Relaxed structures: Im-3m Ta(110) on P-3m1 CaMg2As2(10-11)

18 cells of Ta(110) on 4 of CaMg2As2(10-11), with [1-1-1] along [1-210]; the film is strained by +1.3% and −0.5% in the plane and −0.4% along its normal. The learned potential PET-MAD placed the film on the substrate, for up to three pairs of terminations. DFT then relaxed up to 6 Å on each side of the interface, with the rest of the substrate held and the rest of the film rigid, and the same atoms of each slab alone.

The interface (As48Ca24Mg48Ta90), relaxed in r2SCAN+rVV10:
210
Lattice="-8.6709 0 0 0 -16.0619 0 0 0 43.2" pbc="T T F"
Mg -6.505 -12.252 6.945
Mg -2.169 -12.252 6.945
Mg -4.337 -4.221 6.945
Mg -0.001 -4.221 6.945
As -4.336 -10.919 7.377
As -0.001 -10.919 7.377
As -6.504 -2.888 7.377
As -2.169 -2.888 7.377
Ca -6.504 -8.727 7.744
Ca -2.168 -8.727 7.744
Ca -4.336 -0.696 7.744
Ca -0.001 -0.696 7.744
As -6.505 -14.67 7.923
As -2.17 -14.67 7.923
As -4.337 -6.639 7.923
As -0.002 -6.639 7.923
Mg -4.337 -13.411 8.74
Mg -0.001 -13.411 8.74
Mg -6.504 -5.38 8.74
Mg -2.169 -5.38 8.74
Mg -4.336 -10.521 9.996
Mg -0.001 -10.521 9.996
Mg -6.504 -2.49 9.996
Mg -2.168 -2.49 9.996
As -6.505 -9.185 10.722
As -2.169 -9.185 10.722
As -4.337 -1.154 10.722
As -0.002 -1.154 10.722
Ca -6.503 -15.045 11.005
Ca -2.168 -15.045 11.005
Ca -4.336 -7.014 11.005
Ca 0 -7.014 11.005
As -4.336 -12.902 11.319
As -0.001 -12.902 11.319
As -6.504 -4.87 11.319
As -2.168 -4.87 11.319
Mg -6.503 -11.585 12.005
Mg -2.168 -11.585 12.005
Mg -4.335 -3.554 12.005
Mg 0 -3.554 12.005
Mg -6.503 -8.733 13.328
Mg -2.168 -8.733 13.328
Mg -4.335 -0.702 13.328
Mg 0 -0.702 13.328
As -6.503 -15.456 14.052
As -2.168 -15.456 14.052
As -4.335 -7.425 14.052
As 0 -7.425 14.052
Ca -4.335 -13.297 14.326
Ca 0 -13.297 14.326
Ca -6.503 -5.266 14.326
Ca -2.168 -5.266 14.326
As -6.503 -11.138 14.6
As -2.168 -11.138 14.6
As -4.335 -3.107 14.6
As 0 -3.107 14.6
Mg -4.335 -9.83 15.324
Mg 0 -9.83 15.324
Mg -6.503 -1.799 15.324
Mg -2.168 -1.799 15.324
Mg -6.503 -15.009 16.647
Mg -2.168 -15.009 16.647
Mg -4.335 -6.978 16.647
Mg 0 -6.978 16.647
As -4.335 -13.7 17.371
As 0 -13.7 17.371
As -6.503 -5.669 17.371
As -2.168 -5.669 17.371
Ca -6.503 -11.542 17.645
Ca -2.168 -11.542 17.645
Ca -4.335 -3.511 17.645
Ca 0 -3.511 17.645
As -4.335 -9.383 17.919
As 0 -9.383 17.919
As -6.503 -1.352 17.919
As -2.168 -1.352 17.919
Mg -6.503 -8.074 18.643
Mg -2.168 -8.074 18.643
Mg -4.335 -0.043 18.643
Mg 0 -0.043 18.643
Mg -4.335 -13.254 19.966
Mg 0 -13.254 19.966
Mg -6.503 -5.223 19.966
Mg -2.168 -5.223 19.966
As -2.171 -11.925 20.691
As -4.329 -3.901 20.654
As -6.494 -11.952 20.825
As -0.015 -3.92 20.84
Ca -4.341 -9.811 20.899
Ca -2.15 -1.782 20.902
Ca -0.004 -9.806 20.973
Ca -6.516 -1.775 21.022
As -8.62 -15.706 21.211
As -4.36 -15.711 21.201
As -6.565 -7.684 21.21
As -2.151 -7.69 21.205
Mg -2.152 -14.422 21.733
Mg -4.351 -6.397 21.726
Mg -6.488 -14.354 22.072
Mg -0.038 -6.314 22.055
Mg -4.395 -3.471 23.274
Mg -2.135 -11.476 23.361
Mg -6.458 -11.425 23.48
Mg -0.03 -3.396 23.562
Ca -4.197 -0.124 24.149
As -2.106 -14.105 24.189
Ca -6.576 -8.114 24.226
Ca -2.279 -8.146 24.209
As -4.464 -6.096 24.181
Ca -0.004 -0.1 24.256
As -6.443 -2.19 24.426
As -0.017 -10.298 24.559
As -0.147 -6.017 24.721
As -6.391 -14.123 24.779
Mg -4.172 -12.861 24.844
Mg -2.424 -4.883 24.841
As -2.172 -2.255 24.826
Mg -8.67 -12.928 24.858
As -4.445 -10.224 24.949
Mg -6.487 -4.832 24.881
Ta -1.931 -14.235 26.91
Ta -6.616 -11.631 26.924
Ta -4.648 -6.233 26.925
Ta -8.627 -8.928 27.018
Ta -0.851 -3.628 27.028
Ta -5.82 -0.867 27.008
Ta -3.725 -3.525 27.106
Ta -2.919 -0.843 27.109
Ta -7.75 -14.359 27.192
Ta -4.794 -14.344 27.191
Ta -0.886 -11.554 27.181
Ta -5.716 -8.902 27.193
Ta -2.822 -8.913 27.202
Ta -1.768 -6.368 27.188
Ta -7.504 -6.308 27.174
Ta -3.751 -11.588 27.267
Ta -6.635 -3.467 27.256
Ta -0.031 -0.952 27.271
Ta -7.614 -10.287 29.308
Ta -6.677 -15.629 29.412
Ta -3.802 -15.619 29.425
Ta -0.931 -15.609 29.388
Ta -2.815 -12.976 29.425
Ta -8.625 -12.948 29.408
Ta -5.737 -12.93 29.374
Ta -4.746 -10.258 29.418
Ta -1.847 -10.26 29.422
Ta -6.643 -7.59 29.435
Ta -3.755 -7.57 29.396
Ta -0.845 -7.606 29.427
Ta -8.577 -4.919 29.387
Ta -5.677 -4.929 29.397
Ta -2.813 -4.912 29.371
Ta -1.865 -2.257 29.351
Ta -7.653 -2.228 29.444
Ta -4.759 -2.231 29.358
Ta -7.63 -14.281 31.694
Ta -4.74 -14.281 31.694
Ta -1.85 -14.281 31.694
Ta -6.667 -11.604 31.694
Ta -3.777 -11.604 31.694
Ta -0.886 -11.604 31.694
Ta -8.594 -8.927 31.694
Ta -5.704 -8.927 31.694
Ta -2.813 -8.927 31.694
Ta -7.63 -6.25 31.694
Ta -4.74 -6.25 31.694
Ta -1.85 -6.25 31.694
Ta -6.667 -3.573 31.694
Ta -3.777 -3.573 31.694
Ta -0.886 -3.573 31.694
Ta -8.594 -0.896 31.694
Ta -5.704 -0.896 31.694
Ta -2.813 -0.896 31.694
Ta -6.663 -15.617 34.05
Ta -3.773 -15.617 34.05
Ta -0.883 -15.617 34.05
Ta -8.59 -12.94 34.05
Ta -5.7 -12.94 34.05
Ta -2.809 -12.94 34.05
Ta -7.627 -10.263 34.05
Ta -4.736 -10.263 34.05
Ta -1.846 -10.263 34.05
Ta -6.663 -7.586 34.05
Ta -3.773 -7.586 34.05
Ta -0.883 -7.586 34.05
Ta -8.59 -4.909 34.05
Ta -5.7 -4.909 34.05
Ta -2.809 -4.909 34.05
Ta -7.627 -2.232 34.05
Ta -4.736 -2.232 34.05
Ta -1.846 -2.232 34.05
Ta -7.622 -14.277 36.247
Ta -4.731 -14.277 36.247
Ta -1.841 -14.277 36.247
Ta -6.658 -11.6 36.247
Ta -3.768 -11.6 36.247
Ta -0.878 -11.6 36.247
Ta -8.585 -8.923 36.247
Ta -5.695 -8.923 36.247
Ta -2.805 -8.923 36.247
Ta -7.622 -6.246 36.247
Ta -4.731 -6.246 36.247
Ta -1.841 -6.246 36.247
Ta -6.658 -3.569 36.247
Ta -3.768 -3.569 36.247
Ta -0.878 -3.569 36.247
Ta -8.585 -0.892 36.247
Ta -5.695 -0.892 36.247
Ta -2.805 -0.892 36.247

The strained slab of Im-3m Ta(110) alone (Ta90), relaxed in r2SCAN+rVV10:
90
Lattice="-8.6709 0 0 0 -16.0619 0 0 0 22.4" pbc="T T F"
Ta -7.651 -14.337 6.675
Ta -4.761 -14.338 6.675
Ta -1.87 -14.338 6.675
Ta -6.688 -11.661 6.675
Ta -3.797 -11.661 6.675
Ta -0.907 -11.661 6.675
Ta -8.615 -8.984 6.675
Ta -5.725 -8.983 6.675
Ta -2.834 -8.983 6.675
Ta -7.651 -6.307 6.675
Ta -4.76 -6.306 6.675
Ta -1.87 -6.307 6.675
Ta -6.687 -3.63 6.675
Ta -3.797 -3.63 6.675
Ta -0.906 -3.63 6.675
Ta -8.615 -0.952 6.675
Ta -5.724 -0.952 6.675
Ta -2.834 -0.953 6.675
Ta -6.688 -15.676 8.903
Ta -3.798 -15.676 8.903
Ta -0.907 -15.676 8.903
Ta -8.615 -12.999 8.903
Ta -5.724 -12.999 8.903
Ta -2.834 -12.999 8.903
Ta -7.651 -10.322 8.903
Ta -4.761 -10.322 8.903
Ta -1.871 -10.322 8.903
Ta -6.688 -7.645 8.903
Ta -3.798 -7.645 8.903
Ta -0.907 -7.645 8.903
Ta -8.615 -4.968 8.903
Ta -5.724 -4.968 8.903
Ta -2.834 -4.968 8.903
Ta -7.651 -2.291 8.902
Ta -4.761 -2.291 8.903
Ta -1.871 -2.291 8.903
Ta -7.652 -14.339 11.201
Ta -4.762 -14.339 11.201
Ta -1.872 -14.339 11.201
Ta -6.689 -11.662 11.201
Ta -3.799 -11.662 11.201
Ta -0.908 -11.662 11.201
Ta -8.616 -8.985 11.201
Ta -5.726 -8.985 11.201
Ta -2.835 -8.985 11.201
Ta -7.652 -6.308 11.201
Ta -4.762 -6.308 11.201
Ta -1.872 -6.308 11.201
Ta -6.689 -3.631 11.201
Ta -3.799 -3.631 11.201
Ta -0.908 -3.631 11.201
Ta -8.616 -0.954 11.201
Ta -5.726 -0.954 11.201
Ta -2.835 -0.954 11.201
Ta -6.685 -15.675 13.556
Ta -3.795 -15.675 13.556
Ta -0.904 -15.675 13.556
Ta -8.612 -12.998 13.556
Ta -5.722 -12.998 13.556
Ta -2.831 -12.998 13.556
Ta -7.648 -10.32 13.556
Ta -4.758 -10.32 13.556
Ta -1.868 -10.32 13.556
Ta -6.685 -7.644 13.556
Ta -3.795 -7.644 13.556
Ta -0.904 -7.644 13.556
Ta -8.612 -4.966 13.556
Ta -5.722 -4.966 13.556
Ta -2.831 -4.966 13.556
Ta -7.648 -2.289 13.556
Ta -4.758 -2.289 13.556
Ta -1.868 -2.289 13.556
Ta -7.644 -14.334 15.754
Ta -4.753 -14.334 15.754
Ta -1.863 -14.334 15.754
Ta -6.68 -11.657 15.754
Ta -3.79 -11.657 15.754
Ta -0.9 -11.657 15.754
Ta -8.607 -8.98 15.754
Ta -5.717 -8.98 15.754
Ta -2.826 -8.98 15.754
Ta -7.644 -6.303 15.754
Ta -4.753 -6.303 15.754
Ta -1.863 -6.303 15.754
Ta -6.68 -3.626 15.754
Ta -3.79 -3.626 15.754
Ta -0.9 -3.626 15.754
Ta -8.607 -0.949 15.754
Ta -5.717 -0.949 15.754
Ta -2.826 -0.949 15.754
